Relaxed structures from a DFT study of SiH3(NiPr2) adsorbed on α-cristobalite SiO2(101) with 4.9 single silanols per nm²

They can include metastable forms and reference structures, such as a clean host or a free molecule. Learned potentials proposed many of the starting structures, and made any amorphous part.

A slab (C6H33NO64Si33), relaxed in r2SCAN+rVV10 with the first 40 atoms held:
137
Lattice="12.8567 0 0 -2.0524 12.6918 0 0 0 29" pbc="T T F"
H 7.08 2.814 5
H 3.353 5.987 5
H -0.375 9.16 5
H 8.755 12.333 5
H 1.73 0.184 5.474
H 10.859 3.357 5.474
H 7.132 6.53 5.474
H 3.405 9.703 5.474
O 5.86 1.102 6.332
O 2.133 4.275 6.332
O 11.262 7.448 6.332
O 7.535 10.621 6.332
Si 6.589 2.542 6.355
Si 2.862 5.715 6.355
Si -0.866 8.888 6.355
Si 8.264 12.061 6.355
Si 2.254 0.294 6.843
O 9.267 0.518 6.773
Si 11.383 3.467 6.843
O 5.539 3.691 6.773
Si 7.656 6.64 6.843
O 1.812 6.864 6.773
Si 3.929 9.813 6.843
O 10.941 10.037 6.773
O 0 2.816 6.898
O 9.129 5.989 6.898
O 5.402 9.162 6.898
O 1.675 12.335 6.898
Si 5.232 0.017 7.345
O 2.383 1.84 7.29
Si 1.505 3.19 7.345
O 11.512 5.013 7.29
Si 10.634 6.363 7.345
O 7.785 8.186 7.29
Si 6.907 9.536 7.345
O 4.058 11.358 7.29
O 7.806 2.577 7.414
O 4.078 5.75 7.414
O 0.351 8.923 7.414
O 9.48 12.096 7.414
Si 10.774 11.238 7.847
Si 9.108 1.72 7.851
O 10.409 2.677 7.863
Si 5.377 4.891 7.854
O 6.68 5.846 7.863
Si 1.649 8.066 7.856
O 2.954 9.017 7.865
O -0.773 12.186 7.867
O 5.272 0.625 8.837
O 1.545 3.828 8.825
O 10.672 7.008 8.821
O 6.913 10.164 8.833
O 10.518 10.672 9.336
O 8.936 1.155 9.352
O 5.186 4.316 9.353
O 1.44 7.519 9.365
O 0.135 2.109 10.218
O 9.196 5.334 10.198
Si 4.625 0.367 10.289
Si 0.89 3.542 10.264
Si 9.996 6.741 10.254
O 5.481 8.512 10.289
Si 6.27 9.928 10.293
O 1.787 11.642 10.277
O 3.599 1.578 10.6
O -0.156 4.723 10.607
O 8.984 7.944 10.602
O 5.27 11.144 10.649
Si 9.423 1.378 10.881
Si 5.663 4.517 10.89
Si 1.914 7.686 10.906
Si 11.048 10.837 10.853
O -0.341 10.184 10.97
O 10.893 0.76 11.126
O 7.143 3.916 11.121
O 3.39 7.077 11.107
O 9.544 2.946 11.256
O 5.764 6.08 11.279
O -1.66 12.389 11.282
O 5.773 0.392 11.425
Si 12.447 1.096 11.367
O 2.046 3.563 11.396
Si 8.685 4.308 11.351
O 11.153 6.722 11.385
Si 4.928 7.458 11.396
O 1.997 9.231 11.376
O 7.45 9.929 11.399
Si 1.165 10.622 11.373
Si 3.37 2.697 11.748
Si -0.387 5.853 11.742
O 8.371 0.621 11.834
O 4.628 3.709 11.837
O 0.882 6.849 11.837
Si 8.759 9.058 11.759
O 10.033 10.055 11.842
Si 5.081 12.278 11.8
O -0.175 1.801 12.822
O 8.903 5.026 12.803
O 1.248 11.393 12.793
O 5.058 8.104 12.881
H 3.356 1.037 13.23
H 0.733 1.755 13.157
O 3.041 1.949 13.158
H 9.801 4.968 13.157
O -0.725 5.127 13.165
H 8.672 7.382 13.233
H 5.947 8.272 13.215
O 8.463 8.322 13.179
H -0.617 9.017 13.226
H -0.421 4.217 13.268
O 5.003 11.633 13.278
H 4.399 10.898 13.42
H 0.94 10.95 13.636
H -0.934 7.533 14.127
H -1.107 11.976 14.133
C -0.772 8.607 14.224
H 1.308 8.445 14.626
H 11.163 9.035 14.624
H 3.183 9.942 14.714
H 2.068 0.304 15.052
C 0.425 8.853 15.133
C -0.806 12.28 15.137
N 0.702 10.31 15.301
H 2.559 12.155 15.538
H 0.404 0.102 15.603
Si 2.363 10.696 15.694
H -1.246 10.402 16.03
C -0.39 11.076 15.973
H 0.159 7.046 16.282
C 0.264 8.117 16.462
H -0.631 8.451 16.993
H 1.126 8.271 17.113
H 2.802 10.296 17.057
C -0.045 11.496 17.4
H 0.772 12.223 17.415
H -0.909 11.973 17.867
H 0.246 10.641 18.012

A slab (C6H33NO64Si33), relaxed in r2SCAN+rVV10 with the first 40 atoms held:
137
Lattice="12.8567 0 0 -2.0524 12.6918 0 0 0 29" pbc="T T F"
H 7.08 2.814 5
H 3.353 5.987 5
H -0.375 9.16 5
H 8.755 12.333 5
H 1.73 0.184 5.474
H 10.859 3.357 5.474
H 7.132 6.53 5.474
H 3.405 9.703 5.474
O 5.86 1.102 6.332
O 2.133 4.275 6.332
O 11.262 7.448 6.332
O 7.535 10.621 6.332
Si 6.589 2.542 6.355
Si 2.862 5.715 6.355
Si -0.866 8.888 6.355
Si 8.264 12.061 6.355
Si 2.254 0.294 6.843
O 9.267 0.518 6.773
Si 11.383 3.467 6.843
O 5.539 3.691 6.773
Si 7.656 6.64 6.843
O 1.812 6.864 6.773
Si 3.929 9.813 6.843
O 10.941 10.037 6.773
O 0 2.816 6.898
O 9.129 5.989 6.898
O 5.402 9.162 6.898
O 1.675 12.335 6.898
Si 5.232 0.017 7.345
O 2.383 1.84 7.29
Si 1.505 3.19 7.345
O 11.512 5.013 7.29
Si 10.634 6.363 7.345
O 7.785 8.186 7.29
Si 6.907 9.536 7.345
O 4.058 11.358 7.29
O 7.806 2.577 7.414
O 4.078 5.75 7.414
O 0.351 8.923 7.414
O 9.48 12.096 7.414
Si 9.101 1.718 7.847
O 10.407 2.67 7.866
Si 5.38 4.893 7.852
O 6.68 5.85 7.862
Si 1.65 8.065 7.855
O 2.953 9.019 7.864
Si 10.779 11.24 7.856
O -0.773 12.191 7.864
O 5.247 0.652 8.826
O 1.545 3.809 8.833
O 10.656 6.997 8.829
O 6.936 10.177 8.823
O 8.855 1.136 9.332
O 5.204 4.326 9.354
O 1.456 7.502 9.359
O 10.584 10.688 9.364
O 0.057 2.162 10.239
O 9.207 5.322 10.241
O 5.459 8.506 10.212
O 1.728 11.681 10.238
Si 4.571 0.406 10.266
Si 0.875 3.559 10.277
Si 9.991 6.739 10.271
Si 6.249 9.92 10.253
O 3.561 1.615 10.609
O -0.133 4.786 10.582
O 8.974 7.947 10.613
O 5.225 11.121 10.586
Si 9.358 1.325 10.856
Si 5.663 4.542 10.893
Si 1.916 7.706 10.901
Si 11.034 10.899 10.907
O 10.824 0.681 11.024
O 3.394 7.11 11.148
O 9.495 2.886 11.245
O 7.133 3.933 11.16
O -0.351 10.291 11.162
O 5.777 6.11 11.27
O 2.015 9.27 11.292
O -1.723 12.455 11.327
O 5.73 0.406 11.394
Si 12.339 1.143 11.366
O 2.017 3.561 11.421
Si 8.689 4.278 11.377
O 11.148 6.746 11.403
Si 4.942 7.485 11.368
O 7.399 9.926 11.392
Si 1.199 10.659 11.386
Si -0.379 5.884 11.744
Si 8.727 9.076 11.749
Si 4.999 12.236 11.74
O 8.317 0.547 11.823
Si 3.364 2.73 11.778
O 4.599 3.774 11.826
O 0.872 6.905 11.845
O 9.984 10.089 11.84
O 12.479 1.936 12.764
O 8.95 4.948 12.843
O 5.175 8.2 12.819
O 1.417 11.365 12.842
H 9.871 4.924 13.143
O -0.706 5.114 13.145
H 3.14 1.058 13.232
O 3.231 2.017 13.224
H -0.397 4.198 13.2
H 6.078 8.15 13.16
O 8.389 8.361 13.175
H 2.328 11.384 13.166
O 4.686 11.502 13.161
H 8.751 7.48 13.322
H 4.976 10.587 13.254
H 12.281 1.504 13.65
H 8.187 12.144 13.9
H 9.657 1.824 14.047
H 10.649 11.452 14.042
H -0.914 12.656 14.114
H 0.891 2.84 14.721
C -1.504 11.958 14.708
Si 10.159 0.641 14.781
H -0.828 11.202 15.113
N 11.792 1.059 15.262
H 11.279 3.058 15.312
C 0.51 2.952 15.737
C 10.613 12.68 15.826
H 9.227 0.342 15.901
C 11.947 2.404 15.886
H 0.515 4.014 15.99
H 9.151 11.097 16.124
H 0.551 0.493 16.449
H 1.21 2.458 16.412
C 9.86 11.69 16.71
H 10.561 10.99 17.168
C 11.502 2.445 17.345
H 10.471 2.106 17.462
H 9.309 12.193 17.506
H 11.57 3.464 17.731
H 12.143 1.815 17.965

A slab (C6H33NO64Si33), relaxed in r2SCAN+rVV10 with the first 40 atoms held:
137
Lattice="12.8567 0 0 -2.0524 12.6918 0 0 0 29" pbc="T T F"
H 7.08 2.814 5
H 3.353 5.987 5
H -0.375 9.16 5
H 8.755 12.333 5
H 1.73 0.184 5.474
H 10.859 3.357 5.474
H 7.132 6.53 5.474
H 3.405 9.703 5.474
O 5.86 1.102 6.332
O 2.133 4.275 6.332
O 11.262 7.448 6.332
O 7.535 10.621 6.332
Si 6.589 2.542 6.355
Si 2.862 5.715 6.355
Si -0.866 8.888 6.355
Si 8.264 12.061 6.355
Si 2.254 0.294 6.843
O 9.267 0.518 6.773
Si 11.383 3.467 6.843
O 5.539 3.691 6.773
Si 7.656 6.64 6.843
O 1.812 6.864 6.773
Si 3.929 9.813 6.843
O 10.941 10.037 6.773
O 0 2.816 6.898
O 9.129 5.989 6.898
O 5.402 9.162 6.898
O 1.675 12.335 6.898
Si 5.232 0.017 7.345
O 2.383 1.84 7.29
Si 1.505 3.19 7.345
O 11.512 5.013 7.29
Si 10.634 6.363 7.345
O 7.785 8.186 7.29
Si 6.907 9.536 7.345
O 4.058 11.358 7.29
O 7.806 2.577 7.414
O 4.078 5.75 7.414
O 0.351 8.923 7.414
O 9.48 12.096 7.414
Si 9.109 1.722 7.843
O 10.408 2.679 7.863
Si 5.378 4.89 7.855
O 6.679 5.847 7.863
Si 1.648 8.064 7.852
O 2.953 9.017 7.865
Si 10.781 11.238 7.853
O -0.775 12.195 7.863
O 5.255 0.651 8.827
O 1.528 3.834 8.822
O 10.655 7.011 8.821
O 6.891 10.164 8.834
O 8.942 1.142 9.338
O 1.433 7.484 9.344
O 5.198 4.304 9.352
O 10.595 10.667 9.354
O 9.17 5.375 10.233
O 1.752 11.675 10.248
Si 4.59 0.4 10.271
O 0.083 2.171 10.251
Si 0.861 3.591 10.264
Si 9.977 6.781 10.261
O 5.477 8.524 10.327
Si 6.249 9.946 10.3
O 3.564 1.608 10.597
O -0.163 4.792 10.598
O 8.976 7.997 10.601
O 5.237 11.155 10.653
Si 9.416 1.387 10.863
Si 5.666 4.516 10.89
Si 1.929 7.675 10.874
Si 11.079 10.875 10.887
O 3.391 7.033 11.073
O -0.309 10.258 11.128
O 10.874 0.763 11.152
O 9.545 2.957 11.219
O 7.141 3.91 11.152
O 5.774 6.08 11.26
O 2.063 9.239 11.254
O -1.656 12.442 11.262
O 5.739 0.425 11.404
Si 12.425 1.128 11.385
O 2.025 3.613 11.388
Si 8.685 4.316 11.365
O 11.136 6.777 11.389
Si 4.917 7.444 11.405
O 7.441 9.983 11.394
Si 1.241 10.621 11.375
Si 3.338 2.735 11.738
Si -0.4 5.916 11.743
O 8.339 0.647 11.803
O 4.621 3.716 11.837
O 0.874 6.905 11.834
Si 8.753 9.113 11.759
O 10.027 10.106 11.843
Si 5.04 12.301 11.787
O 8.921 4.977 12.838
O 1.47 11.289 12.846
O -0.204 1.797 12.857
O 4.991 8.033 12.908
H 9.839 4.978 13.146
H 0.712 1.779 13.172
O 2.967 2.018 13.156
O -0.763 5.191 13.158
H 5.831 8.372 13.233
O 8.438 8.399 13.183
H 2.333 11.131 13.248
O 4.868 11.647 13.247
H 3.382 1.168 13.342
H -0.36 4.334 13.333
H 8.713 7.484 13.3
H 7.536 11.681 13.416
H 7.615 1.906 13.78
H 5.334 12.13 13.994
H 9.117 12.025 14.118
H 9.708 1.331 14.169
C 8.051 11.935 14.34
H 5.53 0.709 14.515
H 5.408 2.475 14.578
C 7.41 1.754 14.847
C 9.594 0.552 14.932
C 5.902 1.606 15.013
H 7.93 11.108 15.043
N 8.124 0.495 15.216
H 7.322 3.862 15.262
H 8.944 3.206 15.393
C 7.895 2.994 15.593
H 11.473 1.12 15.824
C 10.445 0.936 16.143
H 5.614 1.56 16.067
H 4.207 11.78 16.452
H 10.078 1.83 16.645
H 7.758 2.882 16.671
Si 5.56 12.341 16.663
H 10.472 0.121 16.872
H 6.509 11.23 16.889
H 7.576 0.5 17.884

A slab (C6H33NO64Si33), relaxed in r2SCAN+rVV10 with the first 40 atoms held:
137
Lattice="12.8567 0 0 -2.0524 12.6918 0 0 0 29" pbc="T T F"
H 7.08 2.814 5
H 3.353 5.987 5
H -0.375 9.16 5
H 8.755 12.333 5
H 1.73 0.184 5.474
H 10.859 3.357 5.474
H 7.132 6.53 5.474
H 3.405 9.703 5.474
O 5.86 1.102 6.332
O 2.133 4.275 6.332
O 11.262 7.448 6.332
O 7.535 10.621 6.332
Si 6.589 2.542 6.355
Si 2.862 5.715 6.355
Si -0.866 8.888 6.355
Si 8.264 12.061 6.355
Si 2.254 0.294 6.843
O 9.267 0.518 6.773
Si 11.383 3.467 6.843
O 5.539 3.691 6.773
Si 7.656 6.64 6.843
O 1.812 6.864 6.773
Si 3.929 9.813 6.843
O 10.941 10.037 6.773
O 0 2.816 6.898
O 9.129 5.989 6.898
O 5.402 9.162 6.898
O 1.675 12.335 6.898
Si 5.232 0.017 7.345
O 2.383 1.84 7.29
Si 1.505 3.19 7.345
O 11.512 5.013 7.29
Si 10.634 6.363 7.345
O 7.785 8.186 7.29
Si 6.907 9.536 7.345
O 4.058 11.358 7.29
O 7.806 2.577 7.414
O 4.078 5.75 7.414
O 0.351 8.923 7.414
O 9.48 12.096 7.414
Si 9.107 1.72 7.851
O 10.409 2.675 7.864
Si 5.378 4.892 7.854
O 6.68 5.847 7.863
Si 1.649 8.066 7.853
O 2.954 9.018 7.865
Si 10.775 11.238 7.85
O -0.772 12.187 7.866
O 5.262 0.621 8.84
O 1.544 3.833 8.823
O 10.67 7.01 8.819
O 6.918 10.165 8.832
O 10.532 10.68 9.347
O 8.926 1.155 9.352
O 5.191 4.318 9.353
O 1.439 7.5 9.351
O 0.163 2.079 10.195
O 9.211 5.323 10.2
Si 4.631 0.36 10.3
Si 0.891 3.526 10.259
Si 10.004 6.734 10.255
O 5.5 8.504 10.287
Si 6.281 9.923 10.294
O 1.807 11.628 10.304
O 3.603 1.565 10.627
O -0.183 4.678 10.615
O 8.988 7.932 10.614
O 5.276 11.133 10.655
Si 9.428 1.368 10.877
Si 5.675 4.516 10.888
Si 1.927 7.652 10.887
Si 11.063 10.832 10.867
O -0.327 10.184 10.988
O 10.902 0.749 11.095
O 7.153 3.908 11.116
O 3.41 7.052 11.072
O 9.55 2.933 11.263
O 5.787 6.077 11.284
O -1.656 12.382 11.314
O 5.793 0.398 11.422
Si 12.451 1.09 11.353
O 2.047 3.56 11.389
Si 8.696 4.298 11.352
O 11.171 6.719 11.375
Si 4.938 7.449 11.387
O 2.005 9.195 11.358
O 7.464 9.927 11.399
Si 1.187 10.593 11.389
Si -0.385 5.83 11.736
O 8.392 0.6 11.84
Si 3.374 2.705 11.753
O 4.636 3.712 11.833
O 0.912 6.788 11.807
Si 8.769 9.051 11.765
O 10.047 10.042 11.85
Si 5.09 12.271 11.802
O -0.202 1.834 12.795
O 8.91 5.018 12.804
O 1.311 11.325 12.825
O 5.04 8.099 12.873
H 0.697 1.794 13.152
O 3.038 1.994 13.182
H 9.81 4.972 13.156
O -0.732 5.14 13.173
H 8.678 7.385 13.249
H 5.924 8.274 13.216
O 8.472 8.325 13.191
H 3.419 1.119 13.318
H -0.424 4.234 13.299
O 4.991 11.628 13.282
H -0.516 8.523 13.394
H 4.353 10.921 13.413
H 0.961 10.886 13.654
H -0.535 12.517 14.015
H 1.656 8.063 14.426
H -1.618 10.368 14.422
Si 0.264 8.513 14.651
H 0.055 0.039 14.982
H 2.616 11.69 15.003
C -0.988 12.316 14.986
H 3.032 9.978 15.191
N 0.305 10.188 15.17
C -1.049 10.816 15.246
H -0.395 7.588 15.612
C 2.635 10.858 15.706
H 1.635 0.151 15.755
C 1.247 10.563 16.265
C 11.06 10.514 16.543
H 10.045 10.909 16.481
H 3.325 11.108 16.513
H 10.993 9.441 16.727
H 0.86 11.487 16.704
H 1.802 8.598 17.011
C 1.334 9.517 17.376
H -1.31 10.984 17.401
H 0.353 9.263 17.776
H 1.952 9.891 18.194

A slab (C6H33NO64Si33), relaxed in r2SCAN+rVV10 with the first 40 atoms held:
137
Lattice="12.8567 0 0 -2.0524 12.6918 0 0 0 29" pbc="T T F"
H 7.08 2.814 5
H 3.353 5.987 5
H -0.375 9.16 5
H 8.755 12.333 5
H 1.73 0.184 5.474
H 10.859 3.357 5.474
H 7.132 6.53 5.474
H 3.405 9.703 5.474
O 5.86 1.102 6.332
O 2.133 4.275 6.332
O 11.262 7.448 6.332
O 7.535 10.621 6.332
Si 6.589 2.542 6.355
Si 2.862 5.715 6.355
Si -0.866 8.888 6.355
Si 8.264 12.061 6.355
Si 2.254 0.294 6.843
O 9.267 0.518 6.773
Si 11.383 3.467 6.843
O 5.539 3.691 6.773
Si 7.656 6.64 6.843
O 1.812 6.864 6.773
Si 3.929 9.813 6.843
O 10.941 10.037 6.773
O 0 2.816 6.898
O 9.129 5.989 6.898
O 5.402 9.162 6.898
O 1.675 12.335 6.898
Si 5.232 0.017 7.345
O 2.383 1.84 7.29
Si 1.505 3.19 7.345
O 11.512 5.013 7.29
Si 10.634 6.363 7.345
O 7.785 8.186 7.29
Si 6.907 9.536 7.345
O 4.058 11.358 7.29
O 7.806 2.577 7.414
O 4.078 5.75 7.414
O 0.351 8.923 7.414
O 9.48 12.096 7.414
Si 9.105 1.718 7.853
O 10.407 2.675 7.864
Si 5.378 4.891 7.854
O 6.679 5.848 7.864
Si 1.652 8.067 7.853
O 2.954 9.021 7.863
Si 10.78 11.237 7.852
O -0.775 12.193 7.863
O 5.262 0.664 8.819
O 1.506 3.823 8.832
O 10.644 7.01 8.82
O 6.92 10.184 8.822
O 8.912 1.14 9.349
O 10.591 10.651 9.345
O 5.189 4.315 9.352
O 1.472 7.508 9.361
Si 4.568 0.428 10.248
O 9.178 5.359 10.245
O 5.457 8.53 10.235
O 1.723 11.705 10.218
O 0.033 2.199 10.28
Si 0.837 3.604 10.283
Si 9.961 6.776 10.257
Si 6.242 9.949 10.261
O 3.553 1.644 10.558
O -0.155 4.835 10.618
O 8.945 7.989 10.583
O 5.224 11.157 10.596
Si 9.376 1.359 10.887
Si 5.652 4.531 10.891
Si 1.934 7.732 10.899
Si 11.053 10.879 10.882
O 10.84 0.74 11.146
O -0.331 10.276 11.146
O 9.498 2.928 11.245
O 7.124 3.929 11.152
O 3.4 7.122 11.176
O -1.686 12.448 11.229
O 5.765 6.1 11.252
O 2.049 9.299 11.277
O 5.715 0.446 11.388
Si 12.384 1.127 11.395
O 2.006 3.61 11.405
Si 8.673 4.308 11.382
O 11.125 6.813 11.378
Si 4.956 7.489 11.379
O 7.401 9.973 11.391
Si 1.212 10.676 11.37
Si 3.33 2.739 11.733
Si 8.722 9.106 11.738
Si 4.989 12.281 11.743
O 8.31 0.587 11.83
O 4.593 3.747 11.832
Si -0.407 5.967 11.751
O 0.874 6.952 11.841
O 9.998 10.096 11.828
O 8.912 4.981 12.845
O 5.212 8.169 12.836
O 1.438 11.395 12.819
O -0.261 1.748 12.88
O 3.021 1.966 13.133
H 3.319 1.051 13.209
H 0.646 1.764 13.212
H 9.812 4.917 13.193
O -0.798 5.3 13.18
H 6.122 8.129 13.165
O 8.364 8.382 13.152
H 2.341 11.358 13.165
O 4.626 11.572 13.162
H 8.788 7.54 13.35
H 5.045 10.734 13.382
H -0.166 4.721 13.617
H 1.91 5.274 13.933
H 0.75 8.883 14.143
H 4.383 6.049 14.214
H 2.674 7.325 14.189
H 3.126 9.712 14.492
H 2.3 3.728 14.696
H 0.262 7.309 14.794
H 4.709 4.462 14.908
C 1.989 4.755 14.893
C 0.885 8.186 14.974
C 4.388 5.479 15.146
C 2.355 7.795 15.126
C 3.229 9.028 15.338
H 1.009 4.743 15.379
H 4.277 8.743 15.427
C 3.005 5.466 15.793
H 5.119 5.931 15.817
H 0.524 8.684 15.878
N 2.566 6.807 16.196
H 2.934 9.562 16.244
H 3.084 4.883 16.718
Si 1.885 6.991 17.762
H 0.493 6.467 17.915
H 1.847 8.429 18.124
H 2.734 6.243 18.723

The free adsorbate (C6H17NSi), relaxed in r2SCAN+rVV10:
25
C6H17NSi
Si 2.145 0.566 -0.192
H 2.886 0.238 1.064
H 2.215 2.039 -0.353
H 2.864 -0.105 -1.304
C -0.872 -1.521 -1.572
C 0.22 -1.36 -0.517
C -0.098 -2.161 0.746
N 0.508 0.054 -0.238
C -0.586 0.857 0.332
C -0.258 1.374 1.731
C -0.979 1.999 -0.602
H -1.83 -1.134 -1.219
H -0.604 -0.987 -2.485
H -1.015 -2.575 -1.815
H 1.142 -1.773 -0.942
H -1.019 -1.808 1.217
H 0.711 -2.073 1.473
H -0.235 -3.218 0.509
H -1.45 0.193 0.425
H 0.587 2.067 1.702
H 0.001 0.552 2.4
H -1.108 1.913 2.155
H -1.252 1.613 -1.585
H -1.826 2.559 -0.199
H -0.147 2.693 -0.731
